Relaxed crystal structures

Zr4AsTe5 (C2/m), relaxed in r2SCAN:
{"group": "C2/m", "cell": {"a": 17.65, "b": 3.951, "c": 8.14, "beta": 102.05}, "sites": [["Zr", "4i", 0.1535, 0, 0.0732], ["Zr", "4i", 0.4995, 0, 0.2252], ["As", "2a", 0, 0, 0], ["Te", "2c", 0, 0, 0.5], ["Te", "4i", 0.3289, 0, 0.1823], ["Te", "4i", 0.3345, 0, 0.6639]]}

Zr4AsTe5 (C2/m), relaxed in r2SCAN:
{"group": "C2/m", "cell": {"a": 20.528, "b": 3.963, "c": 7.054, "beta": 95.55}, "sites": [["As", "2a", 0, 0, 0], ["Te", "2d", 0, 0.5, 0.5], ["Zr", "4i", 0.081, 0, 0.7246], ["Zr", "4i", 0.5764, 0, 0.1671], ["Te", "4i", 0.1591, 0, 0.3863], ["Te", "4i", 0.6707, 0, 0.8874]]}
